Relaxed surfaces of RuLa23O48 (Pm)

Miller indices refer to the conventional cell with roughly a = 8.8 Å, b = 12.3 Å, c = 10.1 Å, beta = 91.1°. A slab's termination, or an adsorbate's site, needn't be the most stable one. Unless it was free, the lattice is the bulk crystal's, which may come from another functional.

A (011) slab (46 La, 96 O and 2 Ru atoms, net moment 8 μB), relaxed in r2SCAN with the first 75 atoms held:
144
Lattice="8.8615 0 0 -0.1624 15.9676 0 0 0 32.2567" pbc="T T F"
O 8.792 2.784 12.241
La 8.539 0.132 12.256
O 2.168 5.494 12.315
O 8.573 13.749 12.595
O 2.165 0.513 12.695
La 2.436 3.147 12.682
O 6.529 5.93 12.793
La 6.262 3.329 12.903
O -0.068 8.689 12.942
O 6.525 0.935 13.218
La 0.142 6.341 13.337
O 8.758 3.726 13.385
O 4.281 9.155 13.521
La 4.035 6.522 13.601
O 6.526 11.861 13.569
O 4.264 4.17 13.924
O 6.515 6.899 13.912
La 6.786 9.487 13.96
La 1.752 9.719 14.205
O 2.012 12.345 14.156
O 4.275 15.084 14.226
O 1.981 7.36 14.589
La 4.528 12.72 14.611
O 4.278 10.069 14.686
La 8.343 12.913 14.846
O 8.631 15.556 14.819
O 2.168 2.337 14.916
O 8.573 10.544 15.236
O 1.99 13.288 15.301
La 2.284 15.947 15.268
O 6.529 2.723 15.435
La 6.251 0.151 15.491
O 8.633 5.597 15.656
La 0.142 3.178 15.943
O 6.35 13.751 15.862
O 8.765 0.532 15.961
La 4.035 3.402 16.171
O 4.299 6.028 16.179
O 6.579 8.489 16.236
O 4.263 1.007 16.533
O 6.515 3.636 16.6
Ru 7.059 6.484 16.732
La 1.779 6.563 16.828
O 2.025 9.204 16.772
O 4.275 11.889 16.858
O 1.981 4.213 17.183
La 4.548 9.492 17.234
O 4.147 6.96 17.311
O 8.631 12.381 17.434
La 8.377 9.762 17.478
O 2.026 15.108 17.51
O 8.664 7.433 17.884
O 2.002 10.119 17.936
La 2.284 12.747 17.904
La 6.089 12.934 18.115
O 6.378 15.576 18.078
O 8.793 2.341 18.172
O 6.363 10.552 18.45
La 0.023 15.945 18.526
O 6.579 5.612 18.606
O 8.603 13.321 18.58
O 4.281 2.821 18.74
La 4.012 0.177 18.768
La 6.786 3.188 19.149
O 6.518 0.552 19.223
O 4.1 13.792 19.155
La 1.752 3.384 19.425
O 2.025 6.002 19.41
O 4.274 8.754 19.488
O 2.008 1.027 19.8
La 4.548 6.4 19.781
O 4.278 3.789 19.86
La 8.377 6.588 20.093
O 8.63 9.24 20.078
O 2.005 11.95 20.151
O 8.038 15.592 8.021
O 5.168 15.805 8.422
O 6.817 2.199 8.55
La 1.734 0.003 8.942
O 2.143 2.648 9.023
Ru 7.03 0.376 9.139
O 4.477 5.464 9.21
O 4.482 0.532 9.358
La 4.659 3.165 9.435
O 8.744 5.932 9.504
O 1.836 14.038 9.485
La 8.56 3.404 9.725
O 2.233 8.626 9.821
O 8.706 1.074 10.115
O 2.162 3.662 10.112
La 2.456 6.36 10.088
O 6.484 9.071 10.164
La 6.231 6.508 10.337
O 8.723 11.717 10.538
O 6.566 4.145 10.674
O 8.751 6.747 10.747
La 0.192 9.474 10.697
O 6.616 15.135 10.727
La 3.983 9.676 10.974
O 4.329 12.18 11.077
La 6.819 12.632 11.32
O 4.288 7.359 11.39
O 6.487 9.906 11.395
La 1.728 12.868 11.447
O 2.016 15.612 11.491
O 4.443 2.316 11.618
La 4.503 15.876 11.937
O 2.031 10.488 11.989
O 4.3 13.303 12.033
O 8.569 4.196 20.466
La 2.161 9.588 20.477
O 2.018 6.932 20.571
O 6.337 12.44 20.646
La 6.316 9.805 20.704
O 8.604 15.174 20.749
O 6.35 7.33 21.112
La 0.019 12.83 21.163
O 6.49 2.306 21.339
La 3.819 13.014 21.368
O 4.119 15.706 21.362
La 6.796 0.012 21.745
O 6.319 13.433 21.742
O 4.125 10.617 21.923
La 1.73 0.188 22.034
O 2.013 2.927 22.016
O 4.222 5.464 22
O 1.852 13.863 22.294
La 4.527 3.136 22.365
O 8.353 10.966 22.434
O 4.299 0.555 22.606
O 8.62 5.962 22.644
La 8.323 3.298 22.674
O 8.553 1.017 22.934
O 1.954 8.8 22.882
La 2.264 6.308 22.992
O 2.043 3.744 23.261
La 6.065 6.39 23.299
O 6.295 8.938 23.289
O 6.27 4.098 23.561
La 8.647 9.365 23.706
O 8.624 6.885 23.803
La 4.019 9.512 23.865
O 4.009 7.299 24.155
O 6.367 9.368 24.709

A (100) slab (46 La, 96 O and 2 Ru atoms, net moment 6.8 μB), relaxed in r2SCAN with the first 84 atoms held:
144
Lattice="10.1546 0 0 0 12.3237 0 0 0 33.3607" pbc="T T F"
O 9.067 2.039 12.16
O 1.768 2.074 12.25
O 1.747 6.162 12.237
O 3.23 6.162 12.238
O 9.061 6.162 12.187
O 1.768 10.25 12.25
O 9.067 10.285 12.16
O 3.249 2.04 12.251
O 6.122 2.045 12.3
O 6.092 6.162 12.319
O 3.249 10.283 12.251
O 6.122 10.278 12.3
La 4.909 0 12.549
La 4.891 4.089 12.558
La 4.891 8.235 12.558
La 7.739 2.021 14.193
La 7.693 6.162 14.169
La 7.739 10.302 14.193
O 0.724 0 14.356
O 6.489 0 14.402
O 6.491 4.1 14.401
O 6.491 8.224 14.401
O 3.542 0 14.527
O 9.409 0 14.484
O 0.673 4.068 14.485
O 3.506 4.092 14.528
O 9.347 4.103 14.465
O 3.506 8.232 14.528
O 9.347 8.22 14.465
O 0.673 8.255 14.485
La 2.268 2.003 14.781
La 2.296 6.162 14.761
La 2.268 10.32 14.781
La 5.134 0 16.379
La 5.111 4.099 16.367
La 5.111 8.225 16.367
O 3.851 2.047 16.621
O 3.888 6.162 16.609
O 3.851 10.276 16.621
O 6.699 2.078 16.671
O 8.179 2.114 16.68
O 0.914 6.162 16.738
O 6.758 6.162 16.683
O 8.242 6.162 16.684
O 6.699 10.246 16.671
O 8.179 10.21 16.68
O 0.827 1.864 16.789
O 0.827 10.46 16.789
La 9.856 4.081 16.978
La 9.856 8.243 16.978
Ru 10.082 0 17.254
La 2.566 2.056 18.615
La 2.54 6.162 18.581
La 2.566 10.268 18.615
O 8.663 0 18.806
O 1.33 4.085 18.792
O 1.33 8.239 18.792
O 1.394 0 18.883
O 4.236 0 18.894
O 5.718 0 18.884
O 4.194 4.105 18.895
O 5.676 4.103 18.891
O 4.194 8.219 18.895
O 5.676 8.221 18.891
O 8.532 4.113 18.964
O 8.532 8.211 18.964
La 7.341 2.049 19.156
La 7.298 6.162 19.199
La 7.341 10.275 19.156
La 10.149 0 20.837
La 10.132 4.104 20.81
La 10.132 8.219 20.81
O 8.925 2.039 21.02
O 8.92 6.162 21.047
O 8.925 10.285 21.02
O 3.107 2.04 21.111
O 1.627 2.074 21.11
O 1.605 6.162 21.097
O 3.089 6.162 21.098
O 1.627 10.25 21.11
O 3.107 10.283 21.111
O 5.981 2.045 21.16
O 5.95 6.162 21.18
O 5.981 10.278 21.16
O 7.69 7.007 7.825
O 8.66 5.933 8.041
O 1.381 1.854 8.129
O 1.251 6.117 8.06
La 9.95 7.89 8.175
O 8.996 1.754 8.268
La 0.016 3.971 8.276
O 0.459 11.011 8.338
Ru 0.117 0.471 8.779
La 2.924 2.106 9.822
La 2.743 6.203 9.775
O 1.463 8.296 9.897
La 2.604 10.329 9.861
O 5.859 4.047 10.041
O 1.574 4.076 10.022
O 4.389 4.197 10.003
O 4.284 8.332 10.027
O 4.363 12.247 10.025
O 1.618 0.107 10.144
O 8.753 4.051 10.119
O 8.728 8.232 10.116
O 5.765 8.275 10.106
O 8.755 12.202 10.075
O 5.845 12.302 10.052
La 7.38 6.144 10.205
La 7.497 2.016 10.296
La 7.429 10.257 10.39
La 0.105 0.014 12.026
La 0.114 4.109 11.984
La 0.087 8.199 11.972
La 4.764 4.087 21.407
La 4.758 8.245 21.401
La 4.762 12.319 21.405
La 7.605 6.172 22.949
La 7.597 10.259 23.105
La 7.511 2.046 23.154
O 9.202 8.177 23.226
O 6.278 12.269 23.211
O 3.313 0.036 23.311
O 3.324 4.046 23.318
O 9.173 4.135 23.283
O 0.502 4.175 23.324
O 6.287 4.223 23.292
O 0.526 8.174 23.307
O 6.266 8.174 23.268
O 3.327 8.259 23.315
O 0.474 12.309 23.333
O 9.151 12.317 23.283
La 2.024 2.04 23.599
La 2.248 6.164 23.578
La 2.093 10.299 23.606
La 4.875 0.127 25.133
O 6.249 2.034 25.141
La 4.822 3.86 25.155
O 3.925 6.189 25.243
La 4.828 8.384 25.169
O 3.543 10.279 25.322
O 3.416 2.031 25.379
O 6.432 10.388 25.417
O 7.267 9.295 25.6

A (021) slab (46 La, 96 O and 2 Ru atoms, net moment 8 μB), relaxed in r2SCAN with the first 61 atoms held:
144
Lattice="8.8615 0 0 -0.3248 23.7535 0 0 0 27.1785" pbc="T T F"
La 4.711 0.964 11.449
O 1.981 8.837 11.499
O 8.758 5.009 11.561
O 4.119 20.995 11.647
La 8.539 1.244 11.681
O 2.026 17.115 11.7
O 4.264 5.607 11.923
La 6.624 21.476 11.912
O 2.165 1.749 11.969
O 4.275 13.861 12.146
O 6.378 17.744 12.082
La 1.589 21.752 12.107
O 6.525 2.32 12.324
La 0.023 18.24 12.383
O 4.115 22.279 12.385
O 8.631 14.516 12.528
La 3.849 18.509 12.546
O 6.579 10.447 12.68
O 8.411 22.891 12.776
La 2.284 15.016 12.851
O 6.355 19.013 12.852
O 2.025 11.298 12.951
La 6.089 15.262 12.989
O 8.633 7.525 13.088
O 1.846 19.652 13.239
La 4.548 11.722 13.292
O 8.603 15.781 13.299
O 4.299 8.104 13.439
La 8.377 12.058 13.433
O 2.168 4.203 13.464
O 2.002 12.546 13.748
O 4.1 16.415 13.687
O 6.529 4.739 13.827
Ru 7.059 8.717 13.811
O 4.438 0.935 13.875
La 1.779 8.823 13.876
O 6.363 13.124 14.091
La 0.142 5.336 14.156
O 4.147 9.358 14.2
O 8.793 1.576 14.279
La 4.035 5.623 14.298
O 6.364 21.429 14.318
La 2.446 2.094 14.574
O 6.515 5.985 14.626
O 8.664 9.993 14.585
La 6.251 2.329 14.729
O 1.85 22.08 14.713
O -0.231 18.228 14.773
O 8.765 2.844 15.046
O 1.981 6.721 14.985
La 4.365 22.584 15.019
O 2.005 15.005 15.235
O 4.119 18.859 15.166
La 8.181 22.844 15.177
O 4.263 3.481 15.43
O 6.367 15.574 15.542
La 6.624 19.317 15.471
O 1.827 23.348 15.483
La 1.589 19.617 15.625
O 4.274 11.769 15.663
O 6.579 8.512 15.867
O 3.587 22.751 7.711
O -0.253 22.388 7.834
O 2.089 19.239 8.349
O 6.413 19.97 8.593
La 1.629 23.675 8.632
O 4.33 16.029 8.799
O 8.603 16.571 8.934
La 0.093 20.227 8.893
La 3.858 20.723 9.047
O 3.945 23.268 9.05
Ru 7.341 23.103 9.069
O 8.698 0.91 9.276
O 6.558 12.797 9.266
La 2.324 17.143 9.317
O 6.339 21.257 9.331
O 1.98 13.329 9.43
La 6.078 17.371 9.531
O -0.051 9.616 9.644
O 4.225 10.147 9.824
La 4.535 13.898 9.771
O 8.596 17.783 9.796
O 1.762 21.7 9.774
La 8.335 14.134 9.961
O 2.2 6.398 10.112
O 6.455 6.854 10.183
La 6.791 10.644 10.216
O 4.171 18.551 10.207
O 1.981 14.57 10.254
La 1.73 10.901 10.392
O 4.447 3.118 10.52
La 0.136 7.476 10.633
O 6.393 15.33 10.645
O 4.257 11.317 10.743
O 6.383 23.58 10.747
O 8.741 3.748 10.774
La 4.011 7.692 10.867
O 6.49 8.103 10.997
La 2.428 4.28 11.069
O 8.612 12.08 11.112
O 2.188 0.492 11.17
La 6.232 4.436 11.234
O -0.245 20.3 11.253
O 6.514 0.241 15.883
La 0.037 16.158 15.892
O 8.66 12.509 16.035
O 4.082 20.118 15.954
La 3.845 16.345 16.091
La 2.305 12.921 16.344
O 8.404 20.757 16.297
O 6.403 16.799 16.387
O 8.771 5.248 16.494
O 2.052 9.232 16.48
La 6.111 13.124 16.508
La 4.585 9.659 16.662
O 1.812 17.484 16.658
O 2.134 2.019 16.921
O 4.297 6.015 16.887
O -0.184 13.705 16.926
La 8.388 9.903 16.954
La 6.807 6.425 17.108
O 4.072 14.227 17.079
O 6.56 2.785 17.327
O 2.063 10.475 17.3
La 1.748 6.661 17.367
O 6.354 10.951 17.446
O 4.174 22.587 17.37
La 0.216 3.195 17.601
O 4.346 7.271 17.683
La 3.986 3.422 17.803
O 8.461 23.265 17.75
O 8.553 7.76 17.87
O 6.382 19.56 17.861
O 1.814 20.976 17.97
La 2.116 23.648 18.042
O 6.55 4.015 18.165
La 6.243 0.301 18.254
O 1.972 4.54 18.335
La 4.429 20.64 18.475
O 8.811 0.708 18.629
La 8.121 20.897 18.576
O 4.21 1.311 18.767
O 6.181 21.939 19.268
O 2.036 21.453 19.356
